Relaxed structures from a DFT study of an adlayer of acac on Al/Ir-terminated IrAl(110)

They can include metastable forms and reference structures, such as a clean host or a free molecule. Learned potentials proposed many of the starting structures, and made any amorphous part.

A slab (Al56C25H35Ir56O10), relaxed in rev-vdW-DF2 with the first 56 atoms held:
182
Lattice="14.7277 0 0 -4.9092 12.1497 0 0 0 27.5" pbc="T T F"
Al 3.682 0 6
Al 11.046 0 6
Ir 1.227 0.868 6
Ir 8.591 0.868 6
Al 6.137 1.736 6
Al 13.5 1.736 6
Ir 3.682 2.603 6
Ir 11.046 2.603 6
Al 1.227 3.471 6
Al 8.591 3.471 6
Ir -1.227 4.339 6
Ir 6.137 4.339 6
Al 3.682 5.207 6
Al 11.046 5.207 6
Ir 1.227 6.075 6
Ir 8.591 6.075 6
Al -1.227 6.943 6
Al 6.137 6.943 6
Ir 3.682 7.811 6
Ir 11.046 7.811 6
Al 1.227 8.678 6
Al 8.591 8.678 6
Ir -1.227 9.546 6
Ir 6.137 9.546 6
Al -3.682 10.414 6
Al 3.682 10.414 6
Ir 1.227 11.282 6
Ir 8.591 11.282 6
Al 0 0 8.126
Al 7.364 0 8.126
Ir 4.909 0.868 8.126
Ir 12.273 0.868 8.126
Al 2.455 1.736 8.126
Al 9.819 1.736 8.126
Ir 0 2.603 8.126
Ir 7.364 2.603 8.126
Al 4.909 3.471 8.126
Al 12.273 3.471 8.126
Ir 2.455 4.339 8.126
Ir 9.819 4.339 8.126
Al 0 5.207 8.126
Al 7.364 5.207 8.126
Ir -2.455 6.075 8.126
Ir 4.909 6.075 8.126
Al 2.455 6.943 8.126
Al 9.819 6.943 8.126
Ir 0 7.811 8.126
Ir 7.364 7.811 8.126
Al -2.455 8.678 8.126
Al 4.909 8.678 8.126
Ir 2.455 9.546 8.126
Ir 9.819 9.546 8.126
Al 0 10.414 8.126
Al 7.364 10.414 8.126
Ir -2.455 11.282 8.126
Ir 4.909 11.282 8.126
Ir 3.676 2.591 10.149
Ir 1.205 0.907 10.233
Ir 8.609 0.856 10.234
Al 13.526 1.771 10.222
Ir 11.028 2.674 10.238
Ir -1.187 4.343 10.196
Ir 6.163 4.294 10.206
Al 3.668 5.193 10.212
Al 11.058 5.252 10.24
Al -1.257 6.966 10.215
Ir 11.02 7.843 10.204
Al 1.219 8.693 10.226
Ir 6.112 9.54 10.227
Ir -1.248 9.567 10.165
Ir 1.237 11.286 10.152
Ir 8.582 11.251 10.222
Al -1.23 12.139 10.231
Al 6.144 1.706 10.255
Al 1.259 3.478 10.313
Al 8.569 3.458 10.262
Ir 1.238 6.089 10.268
Ir 8.601 6.064 10.254
Al 6.15 6.926 10.252
Ir 3.658 7.809 10.273
Al 8.609 8.678 10.28
Al -3.689 10.409 10.257
Al 3.626 10.397 10.287
Al 6.129 12.139 10.271
Ir 4.894 0.802 12.227
Ir 12.373 0.935 12.173
Ir 4.958 5.894 12.175
Ir -2.467 6.113 12.227
Ir -0.165 8.036 12.179
Ir -2.458 11.264 12.235
Ir 2.631 4.182 12.308
Ir 9.722 4.378 12.326
Ir 7.439 7.855 12.326
Ir 2.191 9.711 12.318
Al 9.851 1.587 12.391
Ir 7.403 2.619 12.36
Ir 0.059 2.722 12.439
Al 4.956 3.333 12.404
Al 12.338 3.543 12.411
Al -0.04 5.393 12.423
Al 4.968 8.512 12.424
Ir 9.812 9.497 12.383
Ir 4.758 11.195 12.377
Al -4.872 12.132 12.394
Al 7.253 10.525 12.504
Al 2.403 6.996 12.624
Al 7.366 5.342 12.762
Al 9.879 6.911 12.779
Al 7.235 0.079 12.918
Al 2.549 1.644 12.856
Al -2.528 8.718 12.942
Al -0.122 10.486 13.053
O 10.425 2.799 13.747
O 1.148 6.041 13.785
O 3.741 7.841 13.758
C 3.132 9.167 14.136
C 1.773 4.715 14.156
O 7.809 10.732 14.217
C 9.461 3.605 14.347
C 0.616 3.764 14.346
C 8.744 9.706 14.313
C 4.306 10.107 14.289
C 8.139 2.916 14.428
C 7.873 8.376 14.397
O 1.987 1.747 14.584
C 0.759 2.345 14.584
O 7.003 5.017 14.564
C 4.12 11.504 14.596
C 6.988 3.703 14.716
O 9.699 6.899 14.703
O -2.194 8.497 14.73
O 2.867 12.036 14.658
H 5.181 9.662 14.794
O -0.362 10.712 14.841
H 8.16 1.943 14.939
H -0.25 4.216 14.857
H 6.958 8.632 14.956
H 4.881 3.505 15.149
C 8.638 7.412 15.167
H 14.314 0.638 15.256
H 3.433 5.579 15.27
H 1.527 8.285 15.311
H 10.284 10.864 15.302
H 10.117 1.073 15.383
H 10.92 4.76 15.447
C 2.574 4.91 15.427
C 2.373 8.976 15.434
H 6.123 11.693 15.411
C -0.243 1.691 15.509
H 5.854 2.033 15.487
H 13.514 2.207 15.483
C 5.85 3.129 15.507
C 9.67 9.975 15.495
C 5.125 12.139 15.53
C 9.993 4.201 15.622
H 10.357 9.144 15.692
H 2.932 3.933 15.782
H 1.996 9.948 15.778
C -1.812 8.383 15.944
H 9.253 4.855 16.085
H -1.539 6.293 16.116
C -0.575 10.553 16.091
H 1.924 5.347 16.209
H 3.055 8.566 16.203
H 10.199 3.363 16.315
H 9.056 10.167 16.396
H 0.163 1.73 16.537
H 11.537 6.825 16.45
H 5.959 3.478 16.551
H 7.379 6.474 16.578
C -2.134 7.079 16.616
C 8.252 7.149 16.59
C -1.154 9.403 16.65
H 4.768 11.969 16.564
H 4.155 0.416 16.716
H 0.911 11.956 16.722
C -0.13 11.69 16.964
H 7.938 8.082 17.077
H 9.067 6.683 17.157
H -1.896 7.082 17.686
H -1.08 9.289 17.731
H -0.23 11.467 18.033

A slab (Al56C25H35Ir56O10), relaxed in rev-vdW-DF2 with the first 56 atoms held:
182
Lattice="14.7277 0 0 -4.9092 12.1497 0 0 0 27.5" pbc="T T F"
Al 3.682 0 6
Al 11.046 0 6
Ir 1.227 0.868 6
Ir 8.591 0.868 6
Al 6.137 1.736 6
Al 13.5 1.736 6
Ir 3.682 2.603 6
Ir 11.046 2.603 6
Al 1.227 3.471 6
Al 8.591 3.471 6
Ir -1.227 4.339 6
Ir 6.137 4.339 6
Al 3.682 5.207 6
Al 11.046 5.207 6
Ir 1.227 6.075 6
Ir 8.591 6.075 6
Al -1.227 6.943 6
Al 6.137 6.943 6
Ir 3.682 7.811 6
Ir 11.046 7.811 6
Al 1.227 8.678 6
Al 8.591 8.678 6
Ir -1.227 9.546 6
Ir 6.137 9.546 6
Al -3.682 10.414 6
Al 3.682 10.414 6
Ir 1.227 11.282 6
Ir 8.591 11.282 6
Al 0 0 8.126
Al 7.364 0 8.126
Ir 4.909 0.868 8.126
Ir 12.273 0.868 8.126
Al 2.455 1.736 8.126
Al 9.819 1.736 8.126
Ir 0 2.603 8.126
Ir 7.364 2.603 8.126
Al 4.909 3.471 8.126
Al 12.273 3.471 8.126
Ir 2.455 4.339 8.126
Ir 9.819 4.339 8.126
Al 0 5.207 8.126
Al 7.364 5.207 8.126
Ir -2.455 6.075 8.126
Ir 4.909 6.075 8.126
Al 2.455 6.943 8.126
Al 9.819 6.943 8.126
Ir 0 7.811 8.126
Ir 7.364 7.811 8.126
Al -2.455 8.678 8.126
Al 4.909 8.678 8.126
Ir 2.455 9.546 8.126
Ir 9.819 9.546 8.126
Al 0 10.414 8.126
Al 7.364 10.414 8.126
Ir -2.455 11.282 8.126
Ir 4.909 11.282 8.126
Ir 8.618 0.864 10.242
Al 13.533 1.777 10.237
Ir 3.675 2.584 10.154
Ir -1.208 4.348 10.209
Ir 6.166 4.285 10.219
Al 3.676 5.192 10.213
Al 11.041 5.236 10.237
Ir 8.55 6.099 10.197
Al -1.263 6.959 10.23
Ir 11.032 7.825 10.152
Al 1.228 8.693 10.217
Ir 6.123 9.537 10.217
Ir -1.231 9.565 10.163
Al -3.664 10.407 10.238
Ir 1.245 11.292 10.151
Ir 8.589 11.274 10.224
Al -1.216 12.144 10.238
Al 6.11 12.128 10.244
Ir 1.2 0.898 10.255
Al 6.157 1.712 10.269
Ir 11.073 2.614 10.259
Al 1.236 3.471 10.32
Al 8.607 3.488 10.286
Ir 1.237 6.083 10.276
Al 6.149 6.936 10.27
Ir 3.666 7.809 10.262
Al 8.61 8.661 10.283
Al 3.643 10.412 10.293
Ir 4.915 0.807 12.244
Ir 12.311 0.903 12.174
Ir 4.966 5.896 12.19
Ir 12.211 6.119 12.245
Ir -0.143 8.029 12.175
Ir -2.427 11.255 12.238
Ir 2.625 4.17 12.292
Ir 9.699 4.575 12.297
Ir 9.992 9.388 12.284
Ir 2.22 9.711 12.298
Al 9.85 1.653 12.431
Ir 7.459 2.623 12.385
Ir -0.044 2.721 12.433
Al 4.974 3.337 12.426
Al -0.098 5.39 12.436
Ir 7.416 7.89 12.41
Al 4.914 8.515 12.414
Al 7.301 10.474 12.37
Ir 4.827 11.193 12.396
Al -4.858 12.069 12.456
Al 12.133 3.527 12.568
Al 2.373 6.963 12.618
Al 2.532 1.64 12.813
Al 7.351 5.337 12.824
Al 7.26 0.065 12.92
Al -2.435 8.673 13.028
Al -0.084 10.489 13.042
Al 9.866 6.952 13.054
O 8.516 11.405 13.673
O 10.845 2.567 13.813
O 1.131 6.016 13.784
O 3.698 7.797 13.751
C 1.763 4.69 14.135
C 3.11 9.143 14.125
C 9.099 10.033 14.066
C 9.81 3.593 14.166
C 7.897 9.139 14.243
C 8.522 2.833 14.342
C 0.6 3.751 14.336
C 4.308 10.05 14.274
O 1.93 1.701 14.53
O 7.132 4.805 14.548
C 0.715 2.332 14.57
C 7.259 3.471 14.59
C 4.176 11.456 14.583
O 2.936 12.026 14.647
C 8.065 7.785 14.724
H 7.048 9.644 14.736
O 9.283 7.216 14.782
O -2.246 8.363 14.822
H 5.151 9.566 14.795
O -0.381 10.511 14.828
H 8.611 1.87 14.856
H -0.244 4.218 14.87
H 3.443 5.551 15.215
H -4.002 10.897 15.224
H 5.235 3.097 15.265
H 11.241 4.778 15.279
H 1.488 8.295 15.3
H 14.274 0.675 15.353
H 10.294 0.94 15.409
H 6.349 1.701 15.45
C 10.263 4.296 15.43
C 2.609 4.855 15.383
C 2.347 8.972 15.423
C 9.855 10.237 15.36
H 13.507 2.265 15.549
C 6.265 2.792 15.499
H 6.148 11.499 15.495
C -0.259 1.732 15.557
H 6.066 7.654 15.571
C 5.184 12.023 15.562
H 3.016 3.875 15.673
H 9.543 5.075 15.711
H 10.205 9.262 15.719
C 7.099 7.359 15.806
H 1.983 9.951 15.762
H 7.13 6.281 15.973
C -0.77 10.623 16.04
C -2.113 8.514 16.086
H 9.187 10.672 16.127
H 1.986 5.238 16.213
H 3.02 8.553 16.195
H 4.042 0.573 16.254
H 10.348 3.557 16.25
H 6.478 3.127 16.532
H 0.187 1.81 16.566
H 11.015 7.193 16.614
H 4.774 11.888 16.58
H 0.719 12.032 16.646
H -2.094 6.492 16.732
H 7.409 7.879 16.732
C -1.512 9.628 16.694
C -0.365 11.876 16.755
C -2.679 7.407 16.928
H -1.629 9.725 17.772
H -0.643 11.866 17.815
H -2.639 7.631 18.001

A slab (Al56C25H35Ir56O10), relaxed in rev-vdW-DF2 with the first 56 atoms held:
182
Lattice="14.7277 0 0 -4.9092 12.1497 0 0 0 27.5" pbc="T T F"
Al 3.682 0 6
Al 11.046 0 6
Ir 1.227 0.868 6
Ir 8.591 0.868 6
Al 6.137 1.736 6
Al 13.5 1.736 6
Ir 3.682 2.603 6
Ir 11.046 2.603 6
Al 1.227 3.471 6
Al 8.591 3.471 6
Ir -1.227 4.339 6
Ir 6.137 4.339 6
Al 3.682 5.207 6
Al 11.046 5.207 6
Ir 1.227 6.075 6
Ir 8.591 6.075 6
Al -1.227 6.943 6
Al 6.137 6.943 6
Ir 3.682 7.811 6
Ir 11.046 7.811 6
Al 1.227 8.678 6
Al 8.591 8.678 6
Ir -1.227 9.546 6
Ir 6.137 9.546 6
Al -3.682 10.414 6
Al 3.682 10.414 6
Ir 1.227 11.282 6
Ir 8.591 11.282 6
Al 0 0 8.126
Al 7.364 0 8.126
Ir 4.909 0.868 8.126
Ir 12.273 0.868 8.126
Al 2.455 1.736 8.126
Al 9.819 1.736 8.126
Ir 0 2.603 8.126
Ir 7.364 2.603 8.126
Al 4.909 3.471 8.126
Al 12.273 3.471 8.126
Ir 2.455 4.339 8.126
Ir 9.819 4.339 8.126
Al 0 5.207 8.126
Al 7.364 5.207 8.126
Ir -2.455 6.075 8.126
Ir 4.909 6.075 8.126
Al 2.455 6.943 8.126
Al 9.819 6.943 8.126
Ir 0 7.811 8.126
Ir 7.364 7.811 8.126
Al -2.455 8.678 8.126
Al 4.909 8.678 8.126
Ir 2.455 9.546 8.126
Ir 9.819 9.546 8.126
Al 0 10.414 8.126
Al 7.364 10.414 8.126
Ir -2.455 11.282 8.126
Ir 4.909 11.282 8.126
Ir 1.214 0.905 10.239
Ir 8.618 0.86 10.241
Al 13.531 1.778 10.219
Ir 3.681 2.585 10.155
Ir 11.056 2.625 10.245
Ir -1.202 4.337 10.206
Ir 6.171 4.283 10.213
Al 3.676 5.19 10.212
Al 11.048 5.23 10.236
Ir 8.576 6.091 10.183
Al -1.256 6.955 10.221
Ir 11.025 7.839 10.201
Al 1.222 8.691 10.225
Ir 6.119 9.529 10.226
Ir -1.241 9.562 10.164
Ir 8.593 11.246 10.212
Ir 1.243 11.287 10.151
Al -1.216 12.139 10.233
Al 6.165 1.711 10.271
Al 1.247 3.475 10.321
Al 8.6 3.478 10.275
Ir 1.239 6.082 10.274
Al 6.144 6.918 10.253
Ir 3.66 7.804 10.27
Al 8.614 8.674 10.283
Al -3.682 10.402 10.255
Al 3.634 10.4 10.282
Al 6.125 12.124 10.266
Ir 4.92 0.802 12.236
Ir 12.431 0.847 12.155
Ir 4.975 5.876 12.186
Ir 12.251 6.097 12.225
Ir -0.154 8.02 12.176
Ir -2.438 11.242 12.232
Ir 2.638 4.171 12.299
Ir 9.71 4.519 12.285
Ir 7.442 7.836 12.333
Ir 2.21 9.706 12.306
Al 9.902 1.604 12.407
Ir 7.473 2.634 12.393
Ir -0.01 2.732 12.437
Al 4.992 3.332 12.436
Al -0.061 5.372 12.436
Al 4.959 8.496 12.417
Ir 9.822 9.489 12.389
Ir 4.78 11.183 12.373
Al -4.837 12.111 12.398
Al 12.15 3.475 12.546
Al 7.262 10.479 12.519
Al 2.389 6.974 12.622
Al 2.548 1.642 12.801
Al 7.359 5.331 12.829
Al 9.891 6.949 12.823
Al 7.268 0.075 12.922
Al -2.508 8.701 12.956
Al -0.098 10.475 13.036
O 3.729 7.807 13.747
O 10.813 2.524 13.791
O 1.148 6.01 13.793
C 1.776 4.681 14.148
C 3.126 9.141 14.124
C 9.819 3.552 14.184
O 7.806 10.694 14.235
C 0.615 3.736 14.349
C 8.738 9.673 14.337
C 4.308 10.068 14.278
C 8.496 2.855 14.363
C 7.876 8.344 14.415
O 1.957 1.695 14.522
C 0.738 2.312 14.559
O 7.22 4.907 14.603
C 4.144 11.461 14.613
C 7.287 3.567 14.655
O 9.725 6.911 14.741
O -2.173 8.436 14.74
O 2.903 12.02 14.66
H 5.178 9.608 14.778
O -0.356 10.675 14.819
H 8.539 1.882 14.866
H -0.235 4.193 14.883
H 6.95 8.592 14.959
H 14.278 0.613 15.226
H 3.452 5.547 15.229
C 8.637 7.377 15.189
H 5.237 3.29 15.29
H 11.262 4.723 15.311
H 1.513 8.27 15.294
H 10.269 10.843 15.326
H 10.226 0.964 15.437
C 2.619 4.849 15.396
C 2.362 8.957 15.42
C -0.255 1.659 15.495
H 6.273 1.831 15.467
H 13.51 2.189 15.498
C 6.246 2.925 15.534
C 10.33 4.164 15.472
C 9.667 9.946 15.517
H 6.119 11.533 15.498
C 5.149 12.041 15.582
H 3.024 3.87 15.69
H 10.36 9.122 15.71
H 1.988 9.93 15.76
H 9.588 4.843 15.898
C -1.853 8.408 15.977
C -0.632 10.593 16.063
H 10.518 3.344 16.191
H 1.993 5.234 16.224
H 3.039 8.544 16.192
H -1.535 6.343 16.314
H 9.051 10.129 16.42
H 4.12 0.498 16.539
H 0.171 1.672 16.515
H 7.296 6.45 16.527
H 11.507 6.841 16.491
H 6.456 3.23 16.577
C 8.214 7.059 16.587
H 4.741 11.892 16.599
C -2.187 7.141 16.712
C -1.243 9.476 16.654
H 0.847 11.989 16.721
C -0.219 11.772 16.894
H 8.985 6.5 17.131
H 7.965 7.985 17.126
H -1.225 9.424 17.743
H -2.025 7.225 17.793
H -0.409 11.624 17.963

A slab (Al56C30H42Ir56O12), relaxed in rev-vdW-DF2 with the first 56 atoms held:
196
Lattice="14.7277 0 0 -4.9092 12.1497 0 0 0 27.5" pbc="T T F"
Al 3.682 0 6
Al 11.046 0 6
Ir 1.227 0.868 6
Ir 8.591 0.868 6
Al 6.137 1.736 6
Al 13.5 1.736 6
Ir 3.682 2.603 6
Ir 11.046 2.603 6
Al 1.227 3.471 6
Al 8.591 3.471 6
Ir -1.227 4.339 6
Ir 6.137 4.339 6
Al 3.682 5.207 6
Al 11.046 5.207 6
Ir 1.227 6.075 6
Ir 8.591 6.075 6
Al -1.227 6.943 6
Al 6.137 6.943 6
Ir 3.682 7.811 6
Ir 11.046 7.811 6
Al 1.227 8.678 6
Al 8.591 8.678 6
Ir -1.227 9.546 6
Ir 6.137 9.546 6
Al -3.682 10.414 6
Al 3.682 10.414 6
Ir 1.227 11.282 6
Ir 8.591 11.282 6
Al 0 0 8.126
Al 7.364 0 8.126
Ir 4.909 0.868 8.126
Ir 12.273 0.868 8.126
Al 2.455 1.736 8.126
Al 9.819 1.736 8.126
Ir 0 2.603 8.126
Ir 7.364 2.603 8.126
Al 4.909 3.471 8.126
Al 12.273 3.471 8.126
Ir 2.455 4.339 8.126
Ir 9.819 4.339 8.126
Al 0 5.207 8.126
Al 7.364 5.207 8.126
Ir -2.455 6.075 8.126
Ir 4.909 6.075 8.126
Al 2.455 6.943 8.126
Al 9.819 6.943 8.126
Ir 0 7.811 8.126
Ir 7.364 7.811 8.126
Al -2.455 8.678 8.126
Al 4.909 8.678 8.126
Ir 2.455 9.546 8.126
Ir 9.819 9.546 8.126
Al 0 10.414 8.126
Al 7.364 10.414 8.126
Ir -2.455 11.282 8.126
Ir 4.909 11.282 8.126
Ir 1.253 0.855 10.191
Ir 8.617 0.855 10.191
Al 6.146 1.728 10.242
Al 13.51 1.728 10.241
Ir 3.704 2.578 10.196
Ir 11.068 2.578 10.197
Al 1.234 3.451 10.242
Al 8.598 3.451 10.241
Ir -1.232 4.388 10.213
Ir 6.132 4.388 10.213
Al 3.675 5.194 10.242
Al 11.039 5.194 10.243
Ir 1.207 6.069 10.199
Ir 8.571 6.069 10.199
Ir 3.703 7.773 10.227
Ir 11.067 7.773 10.227
Al 1.215 8.702 10.231
Al 8.579 8.702 10.231
Ir -1.262 9.56 10.227
Ir 6.102 9.56 10.228
Ir 1.213 11.301 10.189
Ir 8.576 11.301 10.189
Al -1.229 6.962 10.298
Al 6.134 6.962 10.297
Al -3.678 10.421 10.256
Al 3.686 10.421 10.257
Al -1.219 12.142 10.285
Al 6.144 12.142 10.285
Ir -0.025 2.63 12.229
Ir 7.339 2.63 12.229
Ir 2.472 4.262 12.231
Ir 9.836 4.262 12.23
Ir 2.448 9.546 12.219
Ir 9.812 9.546 12.219
Ir 4.999 0.707 12.289
Ir 12.364 0.706 12.288
Al 4.911 3.455 12.319
Al 12.275 3.455 12.319
Al 2.411 6.919 12.319
Al 9.775 6.918 12.319
Ir 0.011 7.923 12.257
Ir 7.375 7.923 12.257
Ir -2.516 11.473 12.302
Ir 4.847 11.474 12.302
Al 0.013 0.007 12.404
Al 7.376 0.007 12.405
Ir 4.881 6.08 12.392
Ir 12.245 6.08 12.393
Al 0.036 5.21 12.565
Al 7.4 5.211 12.565
Al -2.438 8.751 12.619
Al 4.926 8.751 12.619
Al 2.328 1.849 13.151
Al 9.692 1.849 13.152
Al 0.196 10.37 13.219
Al 7.56 10.369 13.218
O 4.047 1.479 14.132
O 11.413 1.479 14.13
O -1.528 10.804 14.149
O 5.837 10.804 14.15
O -2.649 8.345 14.429
O 4.719 8.345 14.429
O 0.177 5.447 14.541
O 7.54 5.447 14.541
C -2.137 5.954 14.496
C 5.226 5.953 14.496
C 4.293 7.059 14.465
C 11.656 7.058 14.464
O 1.659 2.193 14.944
O 9.026 2.195 14.945
H 4.779 5.013 14.874
H 12.146 5.013 14.875
H 2.205 7.575 14.85
H 9.567 7.571 14.851
H -0.794 2.192 14.985
H 6.566 2.203 14.985
O 0.897 10.216 15.015
O 8.262 10.212 15.014
C -0.789 6.064 15.061
C 6.573 6.06 15.062
H 9.974 5.846 15.159
H 2.61 5.851 15.163
C 2.986 6.882 15.209
C 10.349 6.878 15.208
H -3.985 10.445 15.16
H 3.381 10.444 15.162
H 1.362 0.004 15.308
H 8.728 0.002 15.31
H 6.164 0.529 15.316
H 13.525 0.519 15.314
C 4.49 1.837 15.302
C 11.857 1.834 15.301
C -1.908 10.805 15.392
C 5.458 10.803 15.393
C 5.913 1.56 15.611
C 13.278 1.551 15.611
C -3.318 11.146 15.69
C 4.049 11.145 15.692
C 2.268 2.641 15.985
C 9.637 2.642 15.986
H -0.931 7.862 16.149
C 3.646 2.497 16.202
C 11.015 2.496 16.202
H 6.432 7.855 16.154
C 0.348 10.211 16.18
C 7.714 10.205 16.179
C -0.602 6.824 16.331
C 6.759 6.816 16.334
H 3.196 7.147 16.267
H 10.559 7.14 16.266
C -1 10.496 16.412
C 6.366 10.49 16.411
H 0.767 4.048 16.527
H 8.136 4.048 16.529
H 6.132 1.726 16.674
H 13.498 1.714 16.674
H 0.441 6.799 16.668
H 7.802 6.789 16.673
H -3.506 11.11 16.771
H 3.862 11.109 16.773
C 1.412 3.309 17.025
C 8.782 3.311 17.026
H 4.067 2.837 17.148
H 11.437 2.834 17.148
H -1.27 6.42 17.111
H 6.089 6.412 17.112
H 2.014 9.178 17.055
H 9.381 9.171 17.051
C 1.248 9.907 17.349
C 8.613 9.898 17.347
H -1.369 10.48 17.436
H 5.997 10.473 17.436
H 0.757 2.563 17.503
H 8.129 2.565 17.507
H 1.767 10.829 17.66
H 9.132 10.818 17.661
H 2.014 3.799 17.8
H 9.386 3.802 17.8
H 0.678 9.533 18.21
H 8.044 9.52 18.207

A slab (Al56C30H42Ir56O12), relaxed in rev-vdW-DF2 with the first 56 atoms held:
196
Lattice="14.7277 0 0 -4.9092 12.1497 0 0 0 27.5" pbc="T T F"
Al 3.682 0 6
Al 11.046 0 6
Ir 1.227 0.868 6
Ir 8.591 0.868 6
Al 6.137 1.736 6
Al 13.5 1.736 6
Ir 3.682 2.603 6
Ir 11.046 2.603 6
Al 1.227 3.471 6
Al 8.591 3.471 6
Ir -1.227 4.339 6
Ir 6.137 4.339 6
Al 3.682 5.207 6
Al 11.046 5.207 6
Ir 1.227 6.075 6
Ir 8.591 6.075 6
Al -1.227 6.943 6
Al 6.137 6.943 6
Ir 3.682 7.811 6
Ir 11.046 7.811 6
Al 1.227 8.678 6
Al 8.591 8.678 6
Ir -1.227 9.546 6
Ir 6.137 9.546 6
Al -3.682 10.414 6
Al 3.682 10.414 6
Ir 1.227 11.282 6
Ir 8.591 11.282 6
Al 0 0 8.126
Al 7.364 0 8.126
Ir 4.909 0.868 8.126
Ir 12.273 0.868 8.126
Al 2.455 1.736 8.126
Al 9.819 1.736 8.126
Ir 0 2.603 8.126
Ir 7.364 2.603 8.126
Al 4.909 3.471 8.126
Al 12.273 3.471 8.126
Ir 2.455 4.339 8.126
Ir 9.819 4.339 8.126
Al 0 5.207 8.126
Al 7.364 5.207 8.126
Ir -2.455 6.075 8.126
Ir 4.909 6.075 8.126
Al 2.455 6.943 8.126
Al 9.819 6.943 8.126
Ir 0 7.811 8.126
Ir 7.364 7.811 8.126
Al -2.455 8.678 8.126
Al 4.909 8.678 8.126
Ir 2.455 9.546 8.126
Ir 9.819 9.546 8.126
Al 0 10.414 8.126
Al 7.364 10.414 8.126
Ir -2.455 11.282 8.126
Ir 4.909 11.282 8.126
Ir 3.683 2.625 10.143
Al 3.676 0.011 10.204
Ir 1.2 0.924 10.22
Al 6.148 1.737 10.248
Al 13.509 1.737 10.239
Ir 11.036 2.59 10.216
Ir -1.194 4.307 10.195
Ir 6.184 4.328 10.22
Al 3.691 5.21 10.219
Al 11.035 5.2 10.24
Ir 8.593 6.083 10.231
Al -1.254 6.944 10.185
Ir 3.626 7.847 10.249
Ir 11.031 7.839 10.24
Al 1.194 8.652 10.17
Al 8.565 8.677 10.233
Ir 6.131 9.535 10.239
Ir -1.24 9.574 10.183
Al -3.652 10.441 10.198
Al 3.7 10.405 10.227
Ir 8.631 11.236 10.226
Ir 1.232 11.273 10.221
Ir 8.595 0.854 10.255
Al 1.254 3.464 10.302
Al 8.602 3.474 10.282
Ir 1.241 6.048 10.258
Al 6.132 6.97 10.312
Al 6.136 12.097 10.302
Ir -0.099 7.936 12.121
Ir 4.825 0.883 12.193
Ir 12.338 0.86 12.212
Ir -2.41 6.046 12.185
Ir 4.871 6.016 12.221
Ir 2.259 9.657 12.224
Ir -2.495 11.336 12.193
Ir 2.598 4.159 12.322
Ir 9.792 4.307 12.334
Ir 9.936 9.442 12.256
Al -0.002 0.024 12.434
Ir 0.049 2.686 12.438
Ir 7.403 2.667 12.358
Al 4.967 3.419 12.402
Al 12.26 3.481 12.392
Al -0.025 5.302 12.419
Ir 7.537 7.962 12.392
Ir 4.708 11.062 12.405
Al 9.837 1.497 12.479
Al 7.205 0.102 12.609
Al 7.378 5.397 12.644
Al 2.402 6.806 12.589
Al 9.91 6.818 12.61
Al -2.43 8.709 12.71
Al -0.116 10.458 12.741
Al 2.509 1.661 12.911
Al 5.14 8.42 13.079
Al 7.072 10.628 13.153
O 3.268 8.339 13.657
O 8.893 10.632 13.742
O 1.094 6 13.833
O 10.347 1.992 14.137
C 1.713 4.661 14.176
C 2.762 9.524 14.247
C 9.701 3.259 14.272
C 9.406 9.453 14.289
C 8.232 2.92 14.399
C 0.55 3.711 14.364
C 8.33 8.366 14.435
C 3.851 10.565 14.44
O 7.216 5.126 14.467
O -2.065 8.264 14.477
O -0.518 10.7 14.528
O 7.137 0.127 14.552
C 0.728 2.299 14.609
C 7.146 3.807 14.632
O 9.994 6.716 14.558
O 1.977 1.745 14.653
H 8.077 1.975 14.911
H -0.321 4.154 14.875
O 5.401 8.16 14.976
O 6.769 10.826 15.046
C 3.283 11.748 15.043
H 5.051 3.825 15.149
C 9.015 7.274 15.125
H 7.535 8.735 15.079
H 4.646 10.189 15.077
H 1.117 8.474 15.176
H -3.699 10.527 15.217
H 14.416 0.528 15.296
H 3.361 5.543 15.264
H 13.447 2.021 15.395
H 5.865 2.245 15.427
H 11.331 4.206 15.353
C 2.532 4.841 15.436
C 1.915 9.181 15.441
C -0.269 1.606 15.508
C 5.984 3.336 15.467
C 10.281 3.918 15.511
C 10.264 9.784 15.482
C -1.684 8.275 15.7
H 2.942 3.871 15.752
H 9.717 4.804 15.796
C -0.869 10.636 15.758
H 10.756 8.903 15.9
H 1.473 10.074 15.89
H 9.682 0.71 16.041
H -0.931 6.323 15.986
H 3.416 0.478 16.112
H 1.888 5.234 16.249
H 12.041 6.44 16.181
C 5.568 8.295 16.23
H 2.566 8.704 16.198
C 8.758 0.165 16.305
H 10.24 3.181 16.339
H 9.612 10.21 16.267
C 6.627 10.615 16.294
H 5.143 0.207 16.39
C -1.738 6.951 16.406
C -1.278 9.44 16.372
H 6.168 3.644 16.515
H 7.856 6.214 16.538
C 8.69 6.935 16.546
C -0.763 11.913 16.536
H 0.067 1.73 16.555
H 5.491 6.194 16.583
H 11.852 0.539 16.733
H 8.054 0.872 16.764
C 6.091 9.443 16.873
H 9.55 6.473 17.047
H 4.107 11.511 17.011
H 4.046 7.068 17.102
C 5.147 7.117 17.073
H 8.358 7.829 17.092
C 7.113 11.714 17.209
H 8.202 11.611 17.349
H -1.587 7.043 17.489
H -1.267 9.409 17.463
H -0.969 11.773 17.604
H 6.1 9.409 17.964
H 5.526 7.171 18.101
H 6.636 11.68 18.197
